Relaxed structures from a DFT study of Be on Ga's site in GaN (P63mc)

They can include metastable forms and reference structures, such as a clean host or a free molecule. Learned potentials proposed many of the starting structures, and made any amorphous part.

A periodic cell (BeGa77N78, net moment 1 μB), relaxed in HSE06:
156
Lattice="11.1438 -2.7574 5.1846 -1.592 -8.2721 10.3692 6.3679 -5.5148 -10.3692" pbc="T T T"
N 7.956 -6.436 -8.416
Ga 6.363 -7.357 -7.776
N 6.368 -7.353 -5.821
N 9.548 -7.351 -5.817
N 12.735 -7.353 -5.821
N 4.78 -4.592 -5.821
Ga 6.369 -9.192 -5.184
Ga 9.549 -9.191 -5.181
Ga 4.778 -6.429 -5.183
Ga 7.956 -6.428 -5.179
Ga 11.142 -6.433 -5.182
N 6.374 -9.191 -3.229
N 9.549 -9.184 -3.228
N 12.733 -9.193 -3.23
N 15.912 -9.199 -3.228
N 4.787 -6.405 -3.228
N 7.95 -6.404 -3.226
N 11.142 -6.432 -3.229
N 3.185 -3.677 -3.233
N 6.368 -3.542 -3.213
Ga 4.78 -10.109 -2.596
Ga 7.968 -10.122 -2.596
Ga 11.14 -10.113 -2.593
Ga 14.318 -10.125 -2.593
Ga 12.733 -7.354 -2.593
Ga 15.918 -7.356 -2.592
Ga 6.37 -7.344 -2.595
Ga 9.542 -7.339 -2.594
Ga 4.807 -4.541 -2.605
Ga 7.929 -4.54 -2.604
N 6.369 -12.869 -0.64
N 4.776 -10.111 -0.641
N 7.961 -10.11 -0.641
N 11.144 -10.112 -0.638
N 14.329 -10.107 -0.638
N 3.182 -7.351 -0.641
N 6.368 -7.351 -0.64
N 9.553 -7.352 -0.639
N 12.736 -7.352 -0.639
N 4.776 -4.596 -0.643
N 7.962 -4.596 -0.642
N 11.146 -4.593 -0.635
N 3.183 -1.838 -0.643
Ga 4.777 -11.95 -0.003
Ga 7.959 -11.944 -0.005
Ga 11.144 -11.949 -0.002
Ga 14.331 -11.942 -0.005
Ga 3.184 -9.19 -0.004
Ga 6.369 -9.19 -0.006
Ga 9.553 -9.191 -0.002
Ga 12.736 -9.19 0
Ga 4.772 -6.437 -0.005
Ga 7.963 -6.437 -0.005
Ga 11.145 -6.433 0
Ga 14.329 -6.434 0
Ga 3.185 -3.676 -0.001
Ga 6.369 -3.733 0.015
Ga 1.588 -0.921 -0.005
N 4.773 -11.953 1.949
N 3.181 -9.191 1.948
N 6.367 -9.191 1.947
N 9.545 -14.703 1.969
N 7.958 -11.948 1.952
N 11.144 -11.948 1.954
N 14.333 -11.94 1.953
N 9.551 -9.191 1.954
N 12.737 -9.189 1.954
N 1.581 -6.437 1.955
N 4.771 -6.435 1.953
N 7.959 -6.435 1.952
N 11.146 -6.435 1.955
N 3.181 -3.678 1.955
N 6.371 -3.684 1.969
N 9.562 -3.679 1.956
Ga 6.365 -12.868 2.592
Ga 9.551 -12.859 2.598
Ga 12.74 -12.855 2.597
Ga 4.774 -10.111 2.581
Ga 7.956 -10.108 2.592
Ga 11.145 -10.107 2.592
Ga 14.338 -10.094 2.588
Ga 3.177 -7.356 2.592
Ga 6.366 -7.355 2.591
Ga 9.553 -7.353 2.592
Ga 12.743 -7.349 2.592
Ga 1.586 -4.599 2.593
Ga 4.769 -4.6 2.599
Ga 7.971 -4.601 2.6
Ga 11.164 -4.596 2.59
Ga 3.175 -1.841 2.6
Ga 6.37 -1.837 2.595
N 14.328 -15.628 4.55
N 6.364 -12.864 4.547
N 9.551 -12.865 4.549
N 12.735 -12.866 4.548
N 1.597 -10.109 4.548
N 4.775 -10.11 4.525
N 7.954 -10.109 4.547
N 11.14 -10.109 4.548
N 3.185 -7.358 4.547
N 6.365 -7.357 4.547
N 9.55 -7.354 4.547
N 12.737 -7.352 4.548
N 1.593 -4.598 4.548
N 4.774 -4.596 4.55
N 11.143 -4.597 4.545
N 7.96 -4.6 4.552
Ga 12.736 -14.706 5.186
Ga 4.775 -11.939 5.19
Ga 7.957 -11.947 5.186
Ga 11.142 -11.947 5.188
Ga 3.192 -9.197 5.19
Ga 6.358 -9.196 5.19
Ga 9.545 -9.192 5.188
Ga 12.733 -9.191 5.184
Ga 1.595 -6.439 5.186
Ga 4.775 -6.436 5.186
Ga 7.956 -6.441 5.19
Ga 11.142 -6.436 5.185
Ga 6.367 -3.678 5.186
Ga 9.552 -3.68 5.187
N 12.734 -14.707 7.14
N 7.958 -11.948 7.138
N 11.141 -11.95 7.141
N 9.519 -9.199 7.142
N 1.614 -6.455 7.141
N 7.937 -6.458 7.144
N 4.774 -6.432 7.137
N 11.136 -6.439 7.14
N 3.3 -9.258 7.156
N 6.251 -9.258 7.156
Be 4.776 -10.109 7.338
Ga 9.546 -12.864 7.778
Ga 12.735 -12.867 7.778
Ga 1.656 -10.112 7.764
Ga 7.896 -10.111 7.765
Ga 11.125 -10.111 7.776
Ga 0.014 -7.359 7.774
Ga 3.216 -7.406 7.764
Ga 6.334 -7.406 7.765
Ga 9.539 -7.36 7.776
N 7.962 -10.11 9.727
N 11.146 -10.112 9.73
N 3.183 -7.352 9.726
N 6.37 -7.351 9.727
N 9.552 -7.353 9.732
N 4.777 -10.11 9.985
Ga 11.15 -11.95 10.372
Ga 7.961 -11.948 10.369
Ga 3.135 -9.163 10.384
Ga 6.419 -9.162 10.384
Ga 9.558 -9.193 10.365
N 11.176 -11.956 12.326
N 6.378 -9.186 12.338
N 9.56 -9.194 12.322
Ga 7.972 -10.114 12.967

A periodic cell (BeGa77N78, charge -1), relaxed in HSE06:
156
Lattice="11.1438 -2.7574 5.1846 -1.592 -8.2721 10.3692 6.3679 -5.5148 -10.3692" pbc="T T T"
N 7.958 -6.432 -8.415
Ga 6.367 -7.354 -7.778
N 6.369 -7.352 -5.823
N 12.737 -7.352 -5.828
N 9.551 -7.349 -5.828
N 4.785 -4.588 -5.816
Ga 6.369 -9.192 -5.186
Ga 4.779 -6.425 -5.181
Ga 7.958 -6.424 -5.183
Ga 11.144 -6.433 -5.189
N 6.374 -9.191 -3.231
N 9.552 -9.184 -3.233
N 12.735 -9.191 -3.233
N 15.915 -9.194 -3.231
N 4.783 -6.414 -3.228
N 7.955 -6.413 -3.229
N 11.144 -6.433 -3.233
N 3.184 -3.678 -3.231
N 6.369 -3.565 -3.192
Ga 4.779 -10.11 -2.599
Ga 7.968 -10.121 -2.597
Ga 11.142 -10.115 -2.595
Ga 14.321 -10.122 -2.594
Ga 12.736 -7.352 -2.594
Ga 15.923 -7.352 -2.585
Ga 6.37 -7.343 -2.597
Ga 9.544 -7.341 -2.595
Ga 4.812 -4.545 -2.598
Ga 7.926 -4.544 -2.599
N 6.369 -12.868 -0.641
N 4.777 -10.111 -0.644
N 7.961 -10.112 -0.641
N 11.144 -10.107 -0.639
N 14.331 -10.108 -0.638
N 3.184 -7.351 -0.64
N 6.368 -7.353 -0.641
N 9.551 -7.351 -0.638
N 12.738 -7.352 -0.639
N 4.776 -4.595 -0.638
N 7.963 -4.594 -0.639
N 11.151 -4.596 -0.637
N 3.185 -1.839 -0.639
Ga 4.776 -11.951 -0.007
Ga 7.966 -11.955 -0.004
Ga 11.144 -11.952 -0.008
Ga 14.323 -11.952 -0.006
Ga 6.37 -9.191 -0.005
Ga 9.55 -9.191 -0.001
Ga 12.737 -9.191 -0.001
Ga 4.778 -6.427 -0.003
Ga 7.956 -6.425 -0.004
Ga 11.145 -6.433 -0.001
Ga 14.333 -6.432 0.004
Ga 3.188 -3.675 -0.007
Ga 6.37 -3.635 -0.049
Ga 1.601 -0.921 -0.004
N 9.556 -14.709 1.933
N 4.773 -11.951 1.945
N 3.183 -9.192 1.945
N 6.367 -9.193 1.946
N 6.37 -3.672 1.934
N 7.957 -11.948 1.955
N 11.144 -11.947 1.95
N 14.332 -11.943 1.952
N 9.548 -9.192 1.956
N 12.735 -9.19 1.954
N 1.586 -6.439 1.957
N 4.774 -6.437 1.955
N 7.956 -6.436 1.954
N 11.145 -6.436 1.955
N 3.181 -3.678 1.952
N 9.56 -3.68 1.952
Ga 6.362 -12.864 2.599
Ga 9.551 -12.874 2.579
Ga 12.737 -12.872 2.577
Ga 4.775 -10.112 2.591
Ga 7.953 -10.11 2.6
Ga 11.143 -10.11 2.592
Ga 14.337 -10.098 2.589
Ga 3.182 -7.36 2.6
Ga 6.365 -7.36 2.599
Ga 9.55 -7.352 2.593
Ga 12.744 -7.349 2.592
Ga 1.591 -4.598 2.592
Ga 4.782 -4.593 2.58
Ga 7.958 -4.593 2.58
Ga 11.159 -4.594 2.59
Ga 3.189 -1.835 2.58
Ga 6.369 -1.837 2.579
N 14.326 -15.626 4.538
N 9.551 -12.868 4.539
N 12.736 -12.869 4.537
N 4.776 -10.111 4.525
N 11.14 -10.11 4.548
N 9.55 -7.354 4.548
N 12.734 -7.354 4.548
N 1.594 -4.599 4.547
N 4.777 -4.595 4.539
N 7.959 -4.599 4.542
N 11.146 -4.595 4.547
N 6.359 -12.859 4.552
N 1.605 -10.107 4.553
N 7.948 -10.107 4.553
N 3.187 -7.365 4.553
N 6.364 -7.365 4.553
Ga 12.737 -14.706 5.182
Ga 11.143 -11.951 5.181
Ga 4.776 -11.916 5.239
Ga 7.957 -11.947 5.186
Ga 14.327 -11.948 5.178
Ga 3.213 -9.208 5.239
Ga 6.339 -9.208 5.239
Ga 9.54 -9.194 5.19
Ga 12.735 -9.192 5.186
Ga 1.598 -6.443 5.187
Ga 4.775 -6.437 5.185
Ga 7.951 -6.441 5.187
Ga 11.142 -6.435 5.184
Ga 3.185 -3.674 5.18
Ga 6.368 -3.677 5.18
Ga 9.551 -3.678 5.18
N 12.738 -14.705 7.139
N 7.963 -11.95 7.137
N 11.146 -11.952 7.138
N 9.53 -9.198 7.143
N 1.608 -6.448 7.141
N 4.775 -6.43 7.136
N 7.944 -6.448 7.141
N 11.139 -6.438 7.14
N 3.282 -9.247 7.178
N 6.27 -9.247 7.178
Ga 9.547 -12.863 7.776
Ga 12.741 -12.865 7.785
Ga 1.656 -10.106 7.771
Be 4.777 -10.109 7.781
Ga 7.897 -10.107 7.77
Ga 11.129 -10.112 7.776
Ga 0.011 -7.358 7.772
Ga 3.211 -7.408 7.77
Ga 6.339 -7.407 7.769
Ga 9.54 -7.36 7.775
N 4.777 -10.11 9.619
N 7.961 -10.112 9.729
N 11.145 -10.111 9.731
N 3.185 -7.352 9.73
N 6.368 -7.351 9.729
N 9.553 -7.353 9.731
Ga 3.221 -9.212 10.32
Ga 6.333 -9.212 10.319
Ga 11.155 -11.951 10.373
Ga 7.96 -11.947 10.362
Ga 9.546 -9.196 10.363
N 11.167 -11.955 12.327
N 6.366 -9.193 12.301
N 9.557 -9.193 12.321
Ga 7.957 -10.109 12.946
